Relaxed point defects in CuLiSiS3 (Cc)

Each is one defect in a periodic cell, named by the atoms that it adds and removes. Nearby atoms may have rearranged, and its site needn't be the most stable one. Unless it was free, the lattice is the bulk crystal's, which may come from another functional.

One S vacancy (Cu12Li12S35Si12, charge +2), relaxed in r2SCAN+rVV10:
71
Lattice="11.148 0 0.0405 5.574 -9.7457 0.0203 0.0607 0 -12.039" pbc="T T T"
Cu 7.416 -1.121 -11.96
Cu 7.473 -7.547 -11.926
Cu 12.973 -4.218 -11.881
S 10.924 -0.94 -9.972
S 11.518 -7.303 -9.915
S 5.72 -4.235 -9.882
S 7.295 -7.642 -9.698
S 9.352 -4.573 -9.686
S 3.821 -1.217 -9.677
S 7.282 -1.148 -9.711
S 12.823 -4.096 -9.628
Li 9.523 -8.569 -9.125
Li 3.659 -5.262 -9.113
Si 11.19 -5.309 -9.074
Si 5.578 -2.198 -9.093
Cu 1.677 -1.844 -8.952
Cu 7.416 -5.454 -8.87
Li 9.182 -2.341 -8.887
Si 6.51 -9.323 -8.815
Cu 12.482 -8.919 -8.771
S 5.726 -8.834 -6.866
S 11.309 -5.5 -6.865
S 5.709 -2.299 -6.881
S 9.42 -8.439 -6.701
S 3.811 -5.235 -6.724
S 1.758 -2.099 -6.692
S 12.938 -8.611 -6.645
S 7.321 -5.414 -6.64
S 9.38 -2 -6.558
Si 11.202 -7.553 -6.094
Si 5.6 -4.355 -6.114
Li 9.34 -4.319 -5.952
Si 11.164 -1.115 -5.996
Li 3.807 -0.985 -5.995
Cu 7.41 -7.593 -5.913
Li 14.902 -7.458 -5.881
Cu 13.007 -4.26 -5.924
Cu 7.379 -1.035 -5.914
S 11.31 -7.457 -3.871
S 5.701 -4.229 -3.89
S 11.274 -0.99 -3.808
S 7.372 -7.634 -3.668
S 12.895 -4.34 -3.677
S 7.307 -1.117 -3.666
S 9.374 -4.554 -3.592
S 3.816 -1.264 -3.633
S 14.998 -7.747 -3.494
Si 5.674 -8.679 -3.085
Si 11.194 -5.408 -3.095
Si 5.602 -2.182 -3.112
Li 9.297 -2.25 -3.04
Li 9.386 -8.72 -2.945
Cu 12.971 -8.716 -2.873
Cu 7.385 -5.482 -2.903
Li 3.745 -5.369 -2.949
Cu 1.861 -2.205 -2.926
S 5.743 -8.808 -0.869
Li 14.852 -7.554 -0.903
S 11.322 -5.525 -0.867
S 5.678 -2.342 -0.88
S 1.748 -2.101 -0.671
S 9.339 -2.007 -0.665
S 12.861 -8.702 -0.605
S 9.397 -8.449 -0.562
S 7.272 -5.426 -0.648
S 3.733 -5.252 -0.504
Si 11.134 -1.118 -0.159
Si 11.204 -7.55 -0.088
Si 5.564 -4.368 -0.081
Li 9.328 -4.321 -0.046
Li 3.795 -1.024 -0.037

One S vacancy (Cu12Li12S35Si12, charge -2), loosely relaxed in r2SCAN+rVV10:
71
Lattice="11.148 0 0.0405 5.574 -9.7457 0.0203 0.0607 0 -12.039" pbc="T T T"
Cu 7.451 -1.07 -11.996
Cu 7.396 -7.598 -11.877
Li 9.364 -4.308 -11.949
Cu 13.011 -4.334 -11.944
Li 14.978 -7.625 -11.756
S 11.335 -1.169 -10.036
S 11.279 -7.483 -9.872
S 5.783 -4.282 -9.891
S 12.932 -4.463 -9.684
S 3.905 -1.352 -9.679
S 7.374 -1.131 -9.73
S 7.344 -7.788 -9.629
S 9.369 -4.543 -9.55
S 15.086 -7.898 -9.374
Si 11.189 -5.433 -9.064
Si 5.702 -2.224 -9.139
Li 3.82 -5.563 -8.958
Cu 1.909 -2.318 -8.987
Li 9.408 -2.159 -8.978
Si 5.712 -9.008 -8.938
Li 9.361 -8.795 -8.935
Cu 12.999 -8.719 -8.903
Cu 7.413 -5.626 -8.859
S 5.878 -2.341 -6.908
S 11.249 -5.441 -6.845
S 1.777 -1.76 -6.815
S 9.597 -1.43 -6.745
Si 0.258 -0.141 -6.72
S 12.805 -8.54 -6.646
S 9.278 -8.381 -6.573
S 7.193 -5.597 -6.596
S 3.69 -5.102 -6.604
Si 11.088 -7.507 -6.067
Si 5.575 -4.378 -6.117
Li 9.31 -3.927 -6.135
Li 3.883 -0.991 -6.095
Li 15.003 -7.538 -5.99
Cu 12.863 -3.918 -5.986
Cu 7.521 -0.97 -5.95
Cu 6.867 -7.939 -5.879
S 5.7 -4.222 -3.876
S 11.244 -7.43 -3.84
S 11.254 -0.962 -3.771
S 9.342 -4.504 -3.696
S 12.846 -4.326 -3.707
S 3.831 -1.284 -3.692
S 7.317 -1.104 -3.687
S 14.968 -7.761 -3.576
S 7.261 -7.637 -3.619
Si 11.142 -5.369 -3.121
Si 5.614 -2.173 -3.131
Li 9.38 -2.169 -3.055
Si 5.583 -8.778 -3.044
Li 9.272 -8.726 -3.021
Li 3.701 -5.474 -2.996
Cu 1.829 -2.147 -2.972
Cu 12.988 -8.67 -2.905
Cu 7.395 -5.472 -2.919
S 11.24 -5.544 -0.87
S 5.693 -2.342 -0.887
S 5.646 -8.836 -0.801
S 1.778 -2.193 -0.725
S 9.354 -2.062 -0.688
S 12.877 -8.623 -0.629
S 9.35 -8.494 -0.618
S 7.313 -5.441 -0.648
S 3.807 -5.318 -0.586
Si 11.14 -7.596 -0.076
Si 5.6 -4.392 -0.084
Si 11.17 -1.177 -0.143
Li 3.759 -1.067 -0.009

One S vacancy (Cu12Li12S35Si12, charge +1, atomic moments summing to 0.7 μB), loosely relaxed in r2SCAN+rVV10:
71
Lattice="11.148 0 0.0405 5.574 -9.7457 0.0203 0.0607 0 -12.039" pbc="T T T"
Cu 7.432 -1.134 -11.96
Cu 7.457 -7.54 -11.942
Cu 12.966 -4.225 -11.886
S 10.899 -0.842 -9.979
S 11.462 -7.332 -9.911
S 5.754 -4.225 -9.889
S 7.164 -7.526 -9.727
S 9.377 -4.538 -9.668
S 3.875 -1.226 -9.679
S 7.35 -1.149 -9.705
S 12.846 -4.131 -9.628
Li 9.398 -8.525 -9.175
Li 3.699 -5.26 -9.107
Si 11.203 -5.317 -9.084
Si 5.632 -2.187 -9.118
Cu 7.438 -5.424 -8.854
Li 9.289 -2.295 -8.891
Cu 1.744 -1.872 -8.918
Si 6.702 -9.33 -8.779
Cu 12.474 -8.927 -8.775
S 5.671 -8.841 -6.877
S 11.306 -5.519 -6.869
S 5.714 -2.306 -6.893
S 9.4 -8.46 -6.715
S 3.813 -5.244 -6.714
S 1.737 -2.14 -6.652
S 12.921 -8.618 -6.645
S 7.326 -5.42 -6.626
S 9.375 -2.009 -6.545
Si 11.178 -7.569 -6.104
Si 5.606 -4.356 -6.122
Li 9.348 -4.318 -5.969
Si 11.164 -1.101 -6.002
Li 3.781 -1.014 -6.025
Cu 7.375 -7.62 -5.931
Li 14.919 -7.489 -5.894
Cu 12.994 -4.305 -5.899
Cu 7.376 -1.043 -5.92
S 11.292 -7.468 -3.872
S 5.696 -4.224 -3.892
S 11.271 -0.987 -3.804
S 7.357 -7.633 -3.676
S 7.3 -1.117 -3.668
S 9.381 -4.555 -3.607
S 12.896 -4.354 -3.649
S 3.805 -1.273 -3.642
S 14.991 -7.741 -3.492
Si 5.667 -8.685 -3.076
Si 11.19 -5.42 -3.09
Si 5.595 -2.178 -3.112
Li 9.303 -2.247 -3.052
Li 9.361 -8.726 -2.95
Cu 12.967 -8.715 -2.873
Cu 7.386 -5.472 -2.925
Li 3.753 -5.375 -2.942
Cu 1.847 -2.205 -2.904
S 5.739 -8.806 -0.874
Li 14.854 -7.556 -0.89
S 11.31 -5.535 -0.861
S 5.67 -2.33 -0.88
S 7.285 -5.405 -0.67
S 1.729 -2.096 -0.651
S 9.346 -2.007 -0.693
S 12.853 -8.705 -0.602
S 9.383 -8.458 -0.568
S 3.745 -5.245 -0.504
Si 11.189 -7.564 -0.085
Si 5.58 -4.361 -0.084
Si 11.115 -1.105 -0.089
Li 9.327 -4.3 -0.025
Li 3.776 -1.034 -0.022

One S vacancy (Cu12Li12S35Si12, charge -1, atomic moments summing to 0.7 μB), loosely relaxed in r2SCAN+rVV10:
71
Lattice="11.148 0 0.0405 5.574 -9.7457 0.0203 0.0607 0 -12.039" pbc="T T T"
Li 3.86 -1.019 -11.985
Cu 7.447 -1.018 -11.966
Li 9.366 -4.26 -11.934
Cu 13.004 -4.278 -11.921
Li 14.994 -7.54 -11.787
S 11.337 -7.411 -9.896
S 5.813 -4.217 -9.933
S 7.48 -7.542 -9.823
S 11.419 -0.836 -9.83
S 12.925 -4.317 -9.652
S 7.395 -1.076 -9.699
S 3.902 -1.294 -9.607
S 9.435 -4.408 -9.537
S 15.12 -7.715 -9.393
Si 11.22 -5.371 -9.073
Si 5.717 -2.178 -9.134
Li 9.398 -8.698 -9.006
Li 3.802 -5.402 -9.013
Li 9.497 -2.038 -8.975
Cu 13.068 -8.644 -8.913
Cu 7.499 -5.468 -8.911
Cu 1.871 -2.164 -8.873
Si 5.873 -8.52 -8.83
S 11.238 -5.525 -6.852
S 5.858 -2.41 -6.91
S 12.778 -8.65 -6.659
S 7.126 -5.718 -6.683
S 9.273 -8.479 -6.629
S 3.68 -5.201 -6.63
S 1.767 -2.028 -6.625
S 9.525 -1.691 -6.634
Cu 6.571 -8.276 -6.427
Li 14.907 -7.609 -6.164
Li 9.21 -4.171 -6.183
Si 11.066 -7.59 -6.1
Si 5.549 -4.452 -6.144
Li 3.878 -1.073 -6.093
Si 11.317 -0.726 -5.966
Cu 12.872 -4.192 -5.883
Cu 7.46 -1.057 -5.909
S 7.181 -7.732 -3.926
S 11.233 -7.471 -3.862
S 5.69 -4.252 -3.91
S 14.922 -7.838 -3.68
S 9.339 -4.554 -3.707
S 3.809 -1.308 -3.671
S 7.312 -1.138 -3.655
S 11.228 -1.059 -3.711
S 12.862 -4.366 -3.623
Si 5.549 -8.748 -3.094
Li 9.228 -8.71 -3.083
Si 11.136 -5.415 -3.111
Si 5.598 -2.199 -3.125
Cu 7.385 -5.618 -3.047
Li 3.723 -5.545 -3.018
Cu 12.955 -8.696 -2.899
Li 9.288 -2.28 -2.916
Cu 1.855 -2.201 -2.869
S 5.687 -8.745 -0.869
S 11.242 -5.509 -0.861
S 5.704 -2.299 -0.885
S 7.326 -5.352 -0.768
S 9.405 -8.482 -0.671
S 12.913 -8.583 -0.632
S 3.799 -5.255 -0.611
S 1.777 -2.096 -0.618
S 9.423 -1.951 -0.536
Si 11.173 -7.554 -0.091
Si 5.606 -4.348 -0.12
Cu 7.417 -7.497 -0.023
Si 11.218 -1.027 0.018

One Si vacancy (Cu12Li12S36Si11, charge -4), relaxed in r2SCAN+rVV10:
71
Lattice="11.148 0 0.0405 5.574 -9.7457 0.0203 0.0607 0 -12.039" pbc="T T T"
Si 11.263 -1.173 -11.984
Li 3.728 -1.026 -11.963
Cu 7.456 -1.023 -11.959
Cu 13.058 -4.354 -11.918
Li 9.372 -4.237 -11.872
Cu 7.515 -7.511 -11.848
Li 15.18 -7.588 -11.621
S 11.401 -0.857 -9.966
S 11.034 -7.404 -9.896
S 5.781 -4.182 -9.904
S 7.132 -7.462 -9.7
S 12.962 -4.405 -9.661
S 7.269 -1.01 -9.692
S 3.783 -1.262 -9.59
S 9.506 -4.242 -9.488
S 14.757 -7.765 -9.436
Si 5.612 -2.139 -9.158
Li 3.821 -5.565 -9.099
Si 11.205 -5.368 -9.105
Li 8.931 -8.612 -9.016
Cu 7.677 -5.468 -9.018
Cu 1.74 -2.234 -8.975
Li 9.483 -1.761 -8.966
Cu 12.765 -8.544 -8.932
Li 15.009 -7.705 -7.131
S 5.847 -8.885 -6.888
S 11.298 -5.586 -6.861
S 5.723 -2.315 -6.905
S 7.33 -5.393 -6.692
S 1.705 -2.219 -6.678
S 12.822 -8.699 -6.637
S 9.328 -8.47 -6.571
S 3.827 -5.262 -6.649
S 9.408 -1.96 -6.551
Si 11.152 -7.634 -6.09
Si 5.619 -4.369 -6.148
Li 9.362 -4.278 -6.09
Li 3.724 -1.087 -6.128
Si 11.218 -0.99 -6.041
Cu 12.987 -4.349 -5.889
Cu 7.396 -1.092 -5.891
Cu 7.313 -7.539 -5.85
S 5.689 -4.218 -3.875
S 11.277 -7.482 -3.834
S 11.319 -1.017 -3.791
S 14.993 -7.856 -3.699
S 9.42 -4.534 -3.667
S 3.824 -1.298 -3.698
S 7.302 -7.606 -3.603
S 12.929 -4.443 -3.627
S 7.307 -1.115 -3.626
Si 11.188 -5.446 -3.062
Si 5.602 -2.184 -3.09
Si 5.599 -8.713 -3.036
Li 9.305 -8.733 -3.039
Li 3.787 -5.613 -2.995
Cu 1.879 -2.257 -2.952
Li 9.354 -2.221 -3
Cu 7.415 -5.403 -2.929
Cu 13.034 -8.656 -2.844
S 5.761 -8.854 -0.858
S 5.658 -2.271 -0.856
S 11.244 -5.535 -0.832
S 9.39 -8.491 -0.678
S 7.353 -5.325 -0.68
S 1.758 -2.215 -0.714
S 12.935 -8.562 -0.586
S 3.859 -5.298 -0.615
S 9.38 -1.999 -0.648
Si 11.157 -7.596 -0.057
Si 5.622 -4.336 -0.072

One Si vacancy (Cu12Li12S36Si11, charge -3, atomic moments summing to 0.8 μB), relaxed in r2SCAN+rVV10:
71
Lattice="11.148 0 0.0405 5.574 -9.7457 0.0203 0.0607 0 -12.039" pbc="T T T"
Si 11.227 -1.181 -11.985
Li 3.734 -1.046 -11.976
Cu 7.403 -7.555 -11.889
Li 9.367 -4.252 -11.924
Cu 13.026 -4.334 -11.926
Cu 7.461 -1.047 -11.947
Li 15.032 -7.56 -11.742
S 11.325 -0.88 -9.958
S 11.155 -7.474 -9.862
S 5.761 -4.155 -9.905
S 7.177 -7.498 -9.73
S 12.897 -4.378 -9.671
S 7.344 -1.039 -9.68
S 3.807 -1.273 -9.601
S 14.981 -7.593 -9.472
S 9.434 -4.406 -9.535
Si 11.194 -5.416 -9.093
Si 5.646 -2.113 -9.134
Li 8.98 -8.696 -8.951
Cu 13.042 -8.543 -8.983
Cu 7.497 -5.49 -8.969
Li 3.787 -5.386 -9.048
Cu 1.722 -2.2 -8.976
Li 9.499 -2.003 -8.977
Li 15.058 -7.619 -7.084
S 5.853 -8.875 -6.887
S 11.301 -5.577 -6.857
S 5.751 -2.288 -6.89
S 12.879 -8.663 -6.666
S 7.327 -5.395 -6.664
S 1.723 -2.196 -6.685
S 9.361 -8.471 -6.564
S 3.817 -5.21 -6.628
S 9.424 -1.972 -6.562
Si 11.187 -7.626 -6.09
Si 5.62 -4.341 -6.129
Li 3.738 -1.084 -6.096
Li 9.363 -4.279 -6.047
Si 11.225 -0.989 -6.049
Cu 12.962 -4.317 -5.874
Cu 7.433 -1.055 -5.903
Cu 7.335 -7.558 -5.833
S 5.703 -4.213 -3.875
S 11.283 -7.491 -3.838
S 11.311 -1.008 -3.8
S 14.992 -7.835 -3.716
S 3.821 -1.299 -3.679
S 7.309 -7.614 -3.587
S 9.409 -4.547 -3.644
S 12.913 -4.43 -3.619
S 7.311 -1.106 -3.639
Si 5.588 -8.706 -3.054
Si 11.185 -5.454 -3.063
Si 5.609 -2.174 -3.094
Li 9.307 -8.74 -3.014
Li 3.784 -5.59 -3.021
Li 9.352 -2.224 -3.021
Cu 13.047 -8.658 -2.864
Cu 7.409 -5.419 -2.916
Cu 1.865 -2.247 -2.943
S 5.675 -8.853 -0.864
S 5.665 -2.27 -0.858
S 11.238 -5.552 -0.827
S 7.321 -5.346 -0.664
S 1.738 -2.193 -0.706
S 9.361 -2.016 -0.666
S 12.889 -8.596 -0.603
S 9.346 -8.49 -0.633
S 3.823 -5.261 -0.635
Si 5.596 -4.331 -0.085
Si 11.134 -7.605 -0.047

One interstitial S atom (Cu12Li12S37Si12, charge -2), loosely relaxed in r2SCAN+rVV10:
73
Lattice="11.148 0 0.0405 5.574 -9.7457 0.0203 0.0607 0 -12.039" pbc="T T T"
Cu 7.445 -7.502 -11.989
Li 3.68 -0.957 -11.979
Cu 13.213 -4.35 -11.892
Si 10.978 -1.805 -11.871
Cu 7.389 -1.169 -11.947
S 10.052 -3.604 -11.035
S 11.334 -7.199 -10.04
S 5.602 -4.156 -9.894
S 11.174 -1 -9.759
S 14.97 -7.754 -9.656
S 7.298 -7.596 -9.724
Si 11.029 -4.987 -9.667
S 7.358 -1.117 -9.688
S 12.996 -4.263 -9.613
S 3.858 -1.084 -9.591
Si 5.605 -8.673 -9.152
Si 5.607 -2.101 -9.113
Cu 12.964 -8.644 -8.967
Li 9.444 -8.415 -8.96
Cu 1.867 -2.093 -8.978
Li 3.714 -5.515 -8.945
Cu 7.126 -5.47 -8.887
Li 9.201 -2.546 -8.896
S 9.318 -4.956 -8.484
S 5.731 -8.768 -6.912
S 5.71 -2.287 -6.879
S 12.943 -8.713 -6.691
S 11.639 -5.592 -6.653
S 1.812 -2.072 -6.697
S 9.49 -8.398 -6.583
S 7.238 -5.4 -6.567
S 3.802 -5.215 -6.592
S 9.453 -2.022 -6.451
Li 9.573 -4.489 -6.125
Si 5.571 -4.324 -6.058
Li 14.917 -7.562 -5.984
Si 11.33 -7.514 -6.035
Si 11.249 -1.045 -6.05
Li 3.815 -0.949 -6.018
Cu 7.44 -7.582 -5.93
Cu 7.408 -1.074 -5.927
Cu 13.097 -4.151 -5.772
S 11.397 -0.877 -3.861
S 11.361 -7.53 -3.804
S 5.702 -4.181 -3.829
S 7.345 -7.55 -3.685
S 7.254 -1.1 -3.672
S 15.006 -7.786 -3.616
S 9.481 -4.57 -3.612
S 12.998 -4.313 -3.56
S 3.782 -1.243 -3.629
Li 9.388 -2.151 -3.523
Si 11.323 -5.474 -3.124
Si 5.562 -2.144 -3.076
Li 9.33 -8.663 -3.022
Si 5.668 -8.595 -2.967
Li 3.793 -5.519 -3.001
Cu 7.419 -5.424 -2.884
Cu 1.829 -2.147 -2.853
Cu 13.073 -8.714 -2.849
Li 9.229 -4.005 -1.178
S 9.264 -1.553 -1.103
S 11.465 -5.609 -0.966
S 5.811 -8.814 -0.886
S 5.567 -2.287 -0.845
S 9.377 -8.437 -0.661
S 12.888 -8.706 -0.607
S 3.868 -5.361 -0.626
S 7.341 -5.312 -0.616
S 1.691 -2.213 -0.613
Si 11.2 -7.589 -0.14
Si 5.583 -4.341 -0.09
Li 15.014 -7.709 -0.035

One interstitial S atom (Cu12Li12S37Si12, charge -3, atomic moments summing to 0.5 μB), loosely relaxed in r2SCAN+rVV10:
73
Lattice="11.148 0 0.0405 5.574 -9.7457 0.0203 0.0607 0 -12.039" pbc="T T T"
Li 15.042 -7.685 -11.981
Li 3.69 -1.011 -11.959
Cu 7.47 -7.554 -11.934
Cu 13.122 -4.345 -11.905
S 9.986 -3.232 -11.121
Si 10.907 -4.923 -10.05
S 11.393 -7.354 -9.947
S 5.586 -4.186 -9.881
S 11.253 -0.874 -9.775
S 7.356 -7.543 -9.668
S 7.395 -1.165 -9.729
S 14.996 -7.72 -9.571
S 12.886 -4.249 -9.631
S 3.883 -1.113 -9.574
Si 5.661 -8.612 -9.106
Si 5.641 -2.124 -9.131
Cu 12.988 -8.727 -8.96
Li 3.597 -5.465 -8.953
Cu 1.862 -2.092 -8.994
Li 9.491 -8.45 -8.947
Cu 7.2 -5.408 -8.899
Li 9.329 -2.456 -8.923
S 9.37 -4.843 -8.613
S 5.76 -8.753 -6.859
S 5.745 -2.317 -6.893
S 12.95 -8.717 -6.67
S 1.818 -2.107 -6.697
S 9.49 -8.429 -6.556
S 11.609 -5.622 -6.642
S 7.276 -5.418 -6.573
S 3.809 -5.212 -6.578
S 9.48 -2.013 -6.436
Li 9.584 -4.501 -6.185
Si 5.603 -4.351 -6.062
Li 14.92 -7.565 -5.979
Si 11.326 -7.528 -6.001
Li 3.837 -0.988 -6.043
Si 11.285 -1.04 -6.049
Cu 7.473 -7.577 -5.865
Cu 7.421 -1.082 -5.95
Cu 13.066 -4.194 -5.727
S 11.428 -0.918 -3.856
S 11.331 -7.566 -3.768
S 5.708 -4.216 -3.823
Li 9.361 -2.176 -3.702
S 3.777 -1.289 -3.651
S 7.215 -1.107 -3.707
S 15.015 -7.828 -3.596
S 7.34 -7.589 -3.614
S 9.468 -4.597 -3.605
S 12.968 -4.38 -3.509
Si 5.556 -2.176 -3.082
Si 5.659 -8.667 -2.951
Li 9.333 -8.722 -2.973
Li 3.79 -5.552 -2.985
Si 11.281 -5.522 -3.025
Cu 7.428 -5.438 -2.851
Cu 1.848 -2.194 -2.85
Cu 13.057 -8.728 -2.848
S 9.252 -1.421 -1.34
Li 9.171 -3.887 -1.181
S 5.592 -2.315 -0.851
S 5.8 -8.852 -0.817
S 11.285 -5.601 -0.835
S 12.899 -8.681 -0.613
S 9.388 -8.502 -0.621
S 3.824 -5.348 -0.615
S 7.33 -5.346 -0.583
S 1.679 -2.178 -0.627
Si 5.566 -4.369 -0.072
Si 11.197 -7.641 -0.007
Si 10.898 -1.51 0.004
Cu 7.39 -1.169 0.024

One interstitial Si atom (Cu12Li12S36Si13, charge +2), relaxed in r2SCAN+rVV10:
73
Lattice="11.148 0 0.0405 5.574 -9.7457 0.0203 0.0607 0 -12.039" pbc="T T T"
Cu 7.461 -7.819 -11.976
Cu 12.993 -4.285 -11.901
Cu 7.395 -1.002 -11.916
Si 8.861 -6.03 -11.04
S 11.275 -7.448 -9.861
S 5.79 -4.214 -9.872
S 11.322 -0.96 -9.871
S 7.373 -7.706 -9.674
S 12.928 -4.342 -9.653
S 3.84 -1.337 -9.671
S 7.313 -1.059 -9.677
S 14.982 -7.742 -9.619
S 9.46 -4.373 -9.541
Si 5.564 -8.695 -9.073
Si 5.648 -2.156 -9.076
Cu 7.558 -5.544 -8.96
Li 3.799 -5.443 -9.005
Si 11.285 -5.419 -9.015
Li 9.411 -8.831 -8.93
Cu 12.99 -8.645 -8.899
Cu 1.851 -2.185 -8.924
Li 9.327 -2.001 -8.949
S 5.73 -8.776 -6.874
S 5.767 -2.286 -6.864
S 11.304 -5.518 -6.822
S 12.932 -8.606 -6.653
S 7.363 -5.391 -6.691
S 1.781 -2.114 -6.684
S 9.402 -8.476 -6.596
S 3.84 -5.212 -6.64
S 9.404 -1.967 -6.591
Si 11.206 -7.592 -6.083
Si 5.638 -4.336 -6.111
Si 11.21 -1.083 -6.075
Li 14.942 -7.51 -5.957
Li 3.816 -1.05 -6.008
Cu 7.409 -7.528 -5.907
Li 9.347 -4.255 -5.94
Cu 13 -4.267 -5.907
Cu 7.416 -1.005 -5.91
S 11.295 -7.461 -3.866
S 5.782 -4.232 -3.876
S 11.333 -0.941 -3.857
S 12.955 -4.351 -3.658
S 7.31 -1.082 -3.66
S 14.966 -7.76 -3.588
S 7.344 -7.613 -3.649
S 3.821 -1.343 -3.644
S 9.462 -4.459 -3.533
Li 9.358 -8.775 -3.107
Si 5.612 -8.652 -3.112
Si 11.281 -5.434 -3.101
Si 5.631 -2.184 -3.11
Li 3.811 -5.458 -3.018
Li 9.358 -2.056 -3.03
Cu 12.988 -8.678 -2.874
Cu 7.504 -5.469 -2.94
Cu 1.835 -2.208 -2.914
Li 9.354 -4.189 -1.115
S 5.621 -8.808 -0.874
S 11.333 -5.559 -0.878
S 5.742 -2.299 -0.862
S 9.408 -8.598 -0.713
S 1.7 -2.141 -0.671
S 12.868 -8.615 -0.62
S 7.253 -5.438 -0.628
S 3.786 -5.209 -0.617
S 9.31 -1.936 -0.598
Si 11.137 -7.596 -0.076
Si 11.129 -1.105 -0.072
Li 14.869 -7.523 0.04
Si 5.523 -4.278 -0.025
Li 3.762 -1.121 -0.006

One interstitial Si atom (Cu12Li12S36Si13, charge +1, atomic moments summing to 0.6 μB), relaxed in r2SCAN+rVV10:
73
Lattice="11.148 0 0.0405 5.574 -9.7457 0.0203 0.0607 0 -12.039" pbc="T T T"
Cu 7.415 -7.828 -11.945
Cu 13.114 -4.262 -11.914
Cu 7.343 -0.882 -11.939
Si 8.95 -6.14 -11.05
S 5.834 -4.231 -9.882
S 11.281 -1.041 -9.871
S 7.266 -7.733 -9.65
S 11.283 -7.504 -9.738
S 13.015 -4.411 -9.663
S 3.851 -1.328 -9.657
S 7.331 -1.091 -9.687
S 14.935 -7.82 -9.617
S 9.579 -4.411 -9.632
Si 5.517 -8.77 -9.058
Si 5.66 -2.171 -9.094
Li 3.875 -5.523 -9.03
Cu 7.596 -5.528 -8.998
Si 11.347 -5.466 -9.012
Cu 1.86 -2.238 -8.964
Li 9.324 -8.793 -8.914
Li 9.311 -2.094 -8.949
Cu 12.984 -8.712 -8.839
S 5.77 -2.297 -6.873
S 5.678 -8.798 -6.84
S 11.344 -5.517 -6.822
S 7.392 -5.398 -6.71
S 3.885 -5.235 -6.663
S 1.777 -2.091 -6.717
S 12.935 -8.626 -6.602
S 9.404 -8.47 -6.569
S 9.398 -1.99 -6.585
Si 11.214 -7.584 -6.062
Si 5.675 -4.347 -6.122
Si 11.198 -1.092 -6.061
Li 9.376 -4.283 -5.98
Cu 13.061 -4.246 -5.975
Li 3.82 -1.052 -6.017
Cu 7.379 -7.539 -5.915
Li 14.926 -7.514 -5.907
Cu 7.411 -1.033 -5.887
S 11.301 -7.417 -3.862
S 5.801 -4.222 -3.883
S 11.327 -0.943 -3.844
S 7.304 -7.603 -3.656
S 13.008 -4.305 -3.734
S 9.487 -4.425 -3.591
S 3.834 -1.323 -3.648
S 7.299 -1.04 -3.636
S 14.921 -7.779 -3.544
Li 9.348 -8.739 -3.116
Si 5.585 -8.65 -3.086
Si 11.326 -5.366 -3.146
Si 5.638 -2.175 -3.104
Li 9.337 -2.05 -3.053
Li 3.819 -5.456 -3.026
Cu 7.541 -5.451 -2.955
Cu 1.854 -2.191 -2.91
Cu 12.922 -8.653 -2.758
Li 9.431 -4.144 -1.105
S 11.434 -5.443 -0.986
S 5.572 -8.799 -0.853
S 5.752 -2.305 -0.862
S 9.3 -8.615 -0.744
S 1.69 -2.118 -0.671
S 7.369 -5.425 -0.648
S 3.874 -5.239 -0.626
S 9.262 -1.884 -0.621
S 12.648 -8.476 -0.538
Si 11.101 -1.107 -0.064
Li 14.748 -7.569 0.034
Si 10.855 -7.373 0.007
Si 5.615 -4.303 -0.039
Li 3.766 -1.106 0.003

S in place of one Li atom (Cu12Li11S37Si12, charge +1), relaxed in r2SCAN+rVV10:
72
Lattice="11.148 0 0.0405 5.574 -9.7457 0.0203 0.0607 0 -12.039" pbc="T T T"
Cu 13.027 -4.248 -11.913
Cu 7.527 -1.112 -11.92
S 14.396 -7.401 -11.523
S 11.29 -1.007 -9.954
S 11.24 -7.484 -9.85
S 5.712 -4.219 -9.929
S 7.26 -7.577 -9.762
S 9.409 -4.549 -9.661
S 12.909 -4.381 -9.674
S 3.831 -1.268 -9.668
S 7.341 -1.153 -9.679
S 14.826 -7.87 -9.484
Si 5.671 -8.763 -9.166
Si 11.199 -5.419 -9.075
Si 5.609 -2.186 -9.117
Li 9.262 -8.713 -8.994
Li 3.766 -5.421 -9.009
Li 9.357 -2.262 -9.004
Cu 1.847 -2.21 -8.984
Cu 7.412 -5.426 -8.95
Cu 12.811 -8.797 -8.824
S 5.702 -8.785 -6.95
S 11.306 -5.543 -6.853
S 5.715 -2.278 -6.893
S 7.344 -5.361 -6.703
S 1.745 -2.128 -6.734
S 12.903 -8.633 -6.602
S 9.381 -8.466 -6.618
S 3.828 -5.221 -6.646
S 9.369 -1.977 -6.64
Si 11.177 -7.588 -6.065
Si 5.63 -4.322 -6.121
Si 11.173 -1.099 -6.117
Cu 7.363 -7.522 -5.978
Li 9.368 -4.284 -5.993
Li 3.767 -1.039 -6.029
Li 14.936 -7.517 -5.948
Cu 12.98 -4.276 -5.912
Cu 7.39 -1.046 -5.897
S 5.753 -4.187 -3.902
S 11.3 -0.97 -3.904
S 11.309 -7.486 -3.827
S 7.312 -7.595 -3.728
S 12.903 -4.376 -3.659
S 3.829 -1.273 -3.653
S 14.981 -7.781 -3.596
S 9.405 -4.557 -3.618
S 7.34 -1.084 -3.643
Si 5.64 -8.683 -3.113
Li 3.806 -5.465 -3.113
Si 11.203 -5.434 -3.085
Li 9.358 -2.239 -3.059
Si 5.624 -2.15 -3.108
Li 9.306 -8.706 -3.046
Cu 1.843 -2.208 -2.982
Cu 7.41 -5.459 -2.921
Cu 13.065 -8.701 -2.807
S 5.775 -8.806 -0.932
S 5.75 -2.225 -0.881
S 11.33 -5.554 -0.837
S 3.812 -4.994 -0.795
S 7.333 -5.348 -0.671
S 1.759 -2.14 -0.726
S 9.403 -1.981 -0.686
S 9.385 -8.501 -0.646
S 12.881 -8.678 -0.543
Si 11.201 -1.075 -0.171
Si 5.625 -4.275 -0.131
Cu 7.394 -7.521 0.026
Si 11.091 -7.544 -0.013
Li 9.375 -4.271 -0.005
Li 3.759 -1.069 -0.01
